Relaxed structures from a DFT study of these cases:
- an N vacancy with added F near the interface of Al2O3 on GaN(0001)
- an N vacancy near the interface of Al2O3 on GaN(0001)

They can include metastable forms and reference structures, such as a clean host or a free molecule. Learned potentials proposed many of the starting structures, and made any amorphous part.

A periodic cell (Al52FGa75H4N74O79), relaxed in HSE06:
285
Lattice="11.4785 0 0 -0.4415 11.47 0 -0.3313 -0.3754 23.6772" pbc="T T T"
N 7.852 5.488 0.036
N 0.788 10.078 0.04
N 8.731 2.444 0.114
N 2.521 3.994 0.063
N 10.947 4.772 0.111
N 6.53 0.159 0.236
N 0.328 1.673 0.187
N 4.741 6.257 0.167
N 6.953 8.546 0.152
N 3.896 9.353 0.181
N 1.675 7.052 0.25
N 10.036 7.824 0.292
N 9.148 10.881 0.281
Ga 5.151 1.472 0.668
Ga 2.15 2.183 0.689
Ga 7.346 3.728 0.67
Ga 4.304 4.458 0.741
Ga 2.538 10.615 0.744
Ga 10.469 2.996 0.761
Ga 1.217 5.229 0.788
Ga 9.569 5.992 0.792
Ga 6.548 6.741 0.77
Ga 3.472 7.562 0.816
Ga 0.334 8.345 0.832
Ga 5.656 9.815 0.83
Ga 10.959 11.324 0.8
Ga 8.29 0.718 0.852
Ga 8.676 9.075 0.884
N 5.175 1.426 2.659
N 2.104 2.18 2.659
N 10.492 2.951 2.71
N 7.386 3.715 2.669
N 4.301 4.477 2.702
N 1.217 5.244 2.73
N 9.599 6.002 2.741
N 6.519 6.774 2.73
N 2.532 10.602 2.709
N 10.946 11.353 2.741
N 8.277 0.673 2.777
N 3.427 7.547 2.75
N 0.344 8.314 2.764
N 8.713 9.075 2.807
N 5.635 9.836 2.767
Ga 3.423 0.916 3.336
Ga 0.345 1.678 3.349
Ga 5.63 3.2 3.325
Ga 2.543 3.954 3.338
Ga 6.496 0.168 3.366
Ga 8.715 2.468 3.361
Ga 10.925 4.731 3.365
Ga 7.829 5.485 3.355
Ga 4.75 6.259 3.357
Ga 1.663 7.026 3.384
Ga 10.051 7.787 3.389
Ga 6.948 8.552 3.408
Ga 3.857 9.335 3.38
Ga 0.787 10.09 3.406
Ga 9.17 10.866 3.399
N 6.504 0.157 5.316
N 3.415 0.906 5.296
N 0.338 1.664 5.306
N 8.723 2.445 5.316
N 5.633 3.203 5.286
N 2.54 3.947 5.288
N 10.913 4.72 5.31
N 7.833 5.499 5.308
N 4.742 6.273 5.313
N 1.651 7.011 5.326
N 10.057 7.787 5.34
N 3.852 9.323 5.335
N 9.175 10.856 5.347
N 6.959 8.566 5.352
N 0.775 10.071 5.352
Ga 5.174 1.427 5.94
Ga 7.395 3.718 5.943
Ga 4.303 4.479 5.914
Ga 1.207 5.216 5.932
Ga 8.277 0.657 5.954
Ga 2.095 2.174 5.957
Ga 10.494 2.934 5.956
Ga 9.598 6.004 5.955
Ga 6.514 6.774 5.952
Ga 3.401 7.532 5.975
Ga 0.344 8.279 6.006
Ga 8.74 9.066 5.98
Ga 5.622 9.844 5.958
Ga 2.533 10.602 5.976
Ga 10.942 11.357 5.99
N 8.281 0.643 7.907
N 5.162 1.434 7.889
N 2.089 2.161 7.918
N 10.495 2.907 7.913
N 7.403 3.723 7.895
N 4.305 4.497 7.86
N 1.182 5.158 7.854
N 9.592 6.009 7.908
N 6.522 6.795 7.902
N 3.375 7.531 7.935
N 8.761 9.064 7.936
N 5.617 9.856 7.908
N 2.521 10.6 7.929
N -0.52 11.338 7.948
N 0.357 8.253 7.965
Ga 6.499 0.187 8.539
Ga 8.722 2.429 8.525
Ga 5.622 3.222 8.492
Ga 2.556 3.948 8.502
Ga 10.882 4.707 8.529
Ga 4.744 6.286 8.49
Ga 6.968 8.596 8.514
Ga 3.842 9.328 8.528
Ga 3.412 0.906 8.575
Ga 0.339 1.644 8.605
Ga 7.834 5.512 8.551
Ga 10.074 7.765 8.598
Ga 0.783 10.034 8.611
Ga 9.186 10.859 8.573
Ga 1.62 6.895 8.681
N 5.621 3.267 10.42
N 4.788 6.327 10.429
N 6.49 0.276 10.487
N 3.386 0.933 10.534
N 8.734 2.454 10.461
N 2.59 3.988 10.464
N 10.842 4.727 10.497
N 7.821 5.529 10.519
N 6.979 8.665 10.453
N 3.874 9.428 10.475
N 9.213 10.887 10.526
N 0.338 1.644 10.607
N 10.072 7.757 10.573
N 0.793 10.032 10.588
Ga 1.21 5.338 10.795
Ga 7.386 3.713 11.038
Ga 10.47 2.941 11.118
Ga 4.351 4.553 11.065
Ga 6.554 6.859 11.099
Ga 8.746 9.123 11.111
Ga 5.663 9.969 11.056
Ga 8.281 0.689 11.162
Ga 5.135 1.536 11.151
Ga 2.11 2.248 11.17
Ga 3.733 7.701 11.177
Ga 2.532 10.634 11.221
Ga -0.08 -0.157 11.292
Ga 9.551 5.996 11.275
Ga 0.182 8.418 11.437
F 1.919 7.572 11.707
H 8.322 0.638 12.701
O 1.038 5.121 12.691
O 4.795 1.946 12.928
O 7.322 3.369 12.863
O 4.794 4.785 12.905
O 6.677 7.394 12.858
O 4.1 7.552 12.942
O 9.08 9.014 12.941
O 5.394 10.032 12.876
O 1.852 2.526 13.002
O 10.401 3.032 13.056
O 9.085 6.139 13.144
O -0.223 10.716 13.091
O 2.582 10.826 13.109
O 0.087 7.903 13.27
Al 5.611 3.306 13.734
Al 0.525 3.668 13.72
Al 8.219 7.681 13.695
Al 5.416 8.43 13.842
Al 8.738 2.922 13.871
Al 4.12 6.09 13.922
Al 0.859 6.418 13.864
Al 4.204 10.903 13.931
Al 10.56 9.254 14.134
Al 1.151 11.146 14.34
Al 2.841 2.426 14.491
O 8.659 1.35 14.744
O 2.47 6.225 14.665
O -0.236 5.26 14.796
Al 9.378 5.742 14.931
O 6.998 8.63 14.881
O 5.531 0.508 15.006
O 4.131 3.597 14.987
O 4.337 9.45 14.983
O 5.116 6.835 15.138
O 9.595 7.648 15.128
O 0.431 0.803 15.179
O 3.038 0.779 15.212
O 6.66 2.996 15.218
O 8.977 4.038 15.167
O 1.361 3.18 15.3
O 0.704 9.636 15.257
O 9.452 10.293 15.251
Al 10.16 0.554 15.372
Al 7.028 1.195 15.584
O 7.566 5.962 15.718
Al 7.98 9.657 15.965
Al 6.528 7.333 16.17
Al 7.465 4.237 16.283
Al 2.502 6.538 16.417
Al 4.497 0.87 16.491
O 7.247 11.108 16.549
Al 0.654 2.04 16.616
Al -0.06 5.144 16.602
Al 4.343 3.974 16.715
Al 4.119 9.197 16.667
O 10.343 1.553 16.805
O 0.798 6.652 16.764
O 2.659 8.243 16.805
O 9.806 5.827 16.945
Al 0.971 8.97 16.87
Al 9.592 7.601 17.048
O 7.966 8.305 17.121
O 6.155 1.459 17.199
O 3.816 2.385 17.287
O 5.918 4.519 17.371
O 3.208 5.233 17.371
O 5.355 8.093 17.378
O 10.747 8.885 17.438
O 0.128 3.651 17.496
O 3.991 10.785 17.465
O 8.513 3.84 17.761
Al 9.516 2.455 18.028
Al 7.128 0.364 18.068
O 1.509 1.415 18.111
O 1.53 9.815 18.452
O 8.493 1.167 18.742
Al 9.073 5.351 18.699
Al 3.308 2.326 18.978
O 9.674 7.18 18.994
Al 5.061 7.688 19.077
Al 10.291 9.345 19.102
Al 1.544 -0.029 19.166
Al 5.887 4.637 19.197
O 5.91 10.791 19.253
O -0.627 11.052 19.281
Al 0.325 3.479 19.358
O 2.156 3.687 19.366
Al 2.914 5.338 19.359
O 4.635 6.013 19.397
O 1.64 6.646 19.429
O 3.731 8.818 19.43
O 8.696 10.125 19.382
Al 4.09 10.654 19.365
O 10.553 2.221 19.465
O 10.702 4.951 19.47
O 3.383 0.596 19.587
Al 1.922 8.449 19.649
Al 9.866 0.517 19.683
O 4.818 3.264 19.676
O 7.534 5.193 19.704
Al -0.224 6.666 19.829
Al 7.12 9.684 19.869
O 6.488 8.1 19.952
O 0.085 8.501 20.081
O 1.574 -0.298 21.121
O 6.73 2.087 21.346
O 0.534 3.615 21.297
O 3.035 5.149 21.295
O 3.964 10.618 21.321
O 9.324 0.636 21.41
O 3.399 2.276 21.538
O 5.795 4.774 21.526
O 2.022 8.638 21.466
Al 5.237 2.937 21.554
O 8.953 3.849 21.584
Al 7.594 5.125 21.649
O 10.769 6.317 21.563
O 7.24 9.756 21.639
Al 3.148 0.448 21.673
O 8.011 6.917 21.728
O 4.818 7.638 21.739
Al 2.233 3.643 21.844
O 10.025 9.262 21.755
Al 0.467 9.588 21.772
Al 8.337 2.132 21.91
Al 10.602 4.509 21.899
Al 6.623 8.067 21.893
Al 4.469 5.892 21.986
Al 3.649 8.997 22.003
Al 9.617 7.525 22.147
Al 8.762 10.477 22.139
H -0.028 1.273 22.846
H 6.237 -0.252 22.895
H 1.341 6.707 22.91
N 3.083 0.499 23.646
N 5.252 2.854 23.646
